Relaxed structures: Fe(110) on MgF2(101) (rutile structure)

The metal film is strained to fit the substrate, and the learned potential PET-MAD placed it. DFT then relaxed the substrate's upper half and the film's two nearest planes, with the rest of the film rigid.

The interface (32 F, 36 Fe and 16 Mg atoms), relaxed in r2SCAN+rVV10:
84
Lattice="0 4.6043 0 -11.0326 0 0 0 0 27.815" pbc="T T F"
F -10.035 3.222 5.502
F -4.519 3.222 5.502
F -7.276 3.686 5.5
F -1.76 3.686 5.5
Mg -6.055 2.434 6.284
Mg -0.538 2.434 6.284
Mg -8.812 4.47 6.286
Mg -3.295 4.47 6.286
F -10.452 0.9 6.948
F -4.936 0.9 6.948
F -7.694 1.402 6.948
F -2.177 1.402 6.948
F -6.182 3.208 8.078
F -0.666 3.208 8.078
F -8.939 3.697 8.079
F -3.423 3.697 8.079
Mg -10.54 0.027 8.784
Mg -5.024 0.027 8.784
Mg -7.782 2.274 8.786
Mg -2.265 2.274 8.786
F -6.615 0.908 9.56
F -1.098 0.908 9.56
F -9.373 1.394 9.56
F -3.857 1.394 9.56
F -7.833 3.18 10.575
F -2.311 3.179 10.579
F -10.589 3.723 10.577
F -5.073 3.717 10.571
Mg -9.449 2.299 11.328
Mg -3.925 2.3 11.332
Mg -6.683 4.596 11.324
Mg -1.169 4.604 11.334
F -8.307 0.865 12.068
F -2.793 0.865 12.076
F -5.546 1.42 12.075
F -0.028 1.424 12.093
F -9.497 3.171 13.127
F -3.991 3.19 13.124
F -6.746 3.702 13.117
F -1.211 3.73 13.135
Mg -8.375 4.585 13.845
Mg -5.62 2.296 13.86
Mg -0.092 2.304 13.886
Mg -2.854 4.593 13.873
F -7.182 1.351 14.536
F -1.701 1.422 14.526
F -9.919 0.906 14.596
F -4.426 0.922 14.552
Fe -6.99 0.86 16.608
Fe -4.497 1.388 16.633
Fe -2.012 1.931 16.583
Fe -9.497 0.307 16.666
Fe -8.174 2.959 16.782
Fe -0.902 4.394 16.754
Fe -10.613 2.441 16.898
Fe -5.75 3.41 16.869
Fe -3.321 3.894 16.872
Fe -5.107 0.099 18.783
Fe -2.657 0.61 18.765
Fe -0.232 1.091 18.786
Fe -8.808 1.617 18.758
Fe -6.366 2.114 18.775
Fe -3.912 2.622 18.793
Fe -1.458 3.135 18.783
Fe -10.007 3.683 18.809
Fe -7.565 4.198 18.772
Fe -9.388 0.322 20.818
Fe -6.936 0.833 20.818
Fe -4.485 1.345 20.818
Fe -2.033 1.857 20.818
Fe -10.614 2.368 20.818
Fe -8.162 2.88 20.818
Fe -5.711 3.391 20.818
Fe -3.259 3.903 20.818
Fe -0.807 4.415 20.818
Fe -5.098 0.066 22.836
Fe -2.646 0.578 22.836
Fe -0.194 1.089 22.836
Fe -8.775 1.601 22.836
Fe -6.323 2.112 22.836
Fe -3.872 2.624 22.836
Fe -1.42 3.136 22.836
Fe -10.001 3.647 22.836
Fe -7.549 4.159 22.836

The substrate's slab alone (32 F and 16 Mg atoms), relaxed in r2SCAN+rVV10:
48
Lattice="0 4.6043 0 -11.0326 0 0 0 0 27.815" pbc="T T F"
F -10.035 3.222 5.502
F -4.519 3.222 5.502
F -7.276 3.686 5.5
F -1.76 3.686 5.5
Mg -6.055 2.434 6.284
Mg -0.538 2.434 6.284
Mg -8.812 4.47 6.286
Mg -3.295 4.47 6.286
F -10.452 0.9 6.948
F -4.936 0.9 6.948
F -7.694 1.402 6.948
F -2.177 1.402 6.948
F -6.182 3.208 8.078
F -0.666 3.208 8.078
F -8.939 3.697 8.079
F -3.423 3.697 8.079
Mg -10.54 0.027 8.784
Mg -5.024 0.027 8.784
Mg -7.782 2.274 8.786
Mg -2.265 2.274 8.786
F -6.615 0.908 9.56
F -1.098 0.908 9.56
F -9.373 1.394 9.56
F -3.857 1.394 9.56
F -7.857 3.21 10.561
F -2.34 3.21 10.561
F -10.615 3.696 10.561
F -5.098 3.696 10.561
Mg -9.449 2.33 11.335
Mg -3.933 2.33 11.335
Mg -6.69 4.577 11.334
Mg -1.173 4.577 11.334
F -8.292 0.906 12.041
F -2.776 0.906 12.041
F -5.534 1.397 12.043
F -0.017 1.397 12.043
F -9.534 3.2 13.174
F -4.018 3.2 13.174
F -6.775 3.71 13.174
F -1.258 3.71 13.174
Mg -8.417 0.135 13.835
Mg -2.9 0.135 13.835
Mg -5.658 2.171 13.835
Mg -0.142 2.171 13.835
F -9.957 0.914 14.618
F -4.441 0.914 14.618
F -7.2 1.392 14.618
F -1.684 1.392 14.618

The strained film alone (36 Fe atoms), relaxed in r2SCAN+rVV10:
36
Lattice="0 4.6043 0 -11.0326 0 0 0 0 27.815" pbc="T T F"
Fe -2.536 0.498 16.641
Fe -0.085 1.009 16.641
Fe -8.666 1.521 16.641
Fe -6.214 2.032 16.641
Fe -3.762 2.544 16.641
Fe -1.311 3.056 16.641
Fe -9.892 3.567 16.641
Fe -7.44 4.079 16.641
Fe -4.988 4.59 16.641
Fe -9.281 0.241 18.652
Fe -6.829 0.753 18.652
Fe -4.378 1.265 18.652
Fe -1.926 1.776 18.652
Fe -10.507 2.288 18.652
Fe -8.055 2.799 18.652
Fe -5.603 3.311 18.652
Fe -3.152 3.823 18.652
Fe -0.7 4.334 18.652
Fe -2.532 0.491 20.685
Fe -0.08 1.003 20.685
Fe -8.661 1.514 20.685
Fe -6.21 2.026 20.685
Fe -3.758 2.537 20.685
Fe -1.306 3.049 20.685
Fe -9.887 3.56 20.685
Fe -7.435 4.072 20.685
Fe -4.984 4.584 20.685
Fe -9.274 0.235 22.704
Fe -6.822 0.747 22.704
Fe -4.371 1.258 22.704
Fe -1.919 1.77 22.704
Fe -10.5 2.282 22.704
Fe -8.048 2.793 22.704
Fe -5.597 3.305 22.704
Fe -3.145 3.816 22.704
Fe -0.693 4.328 22.704
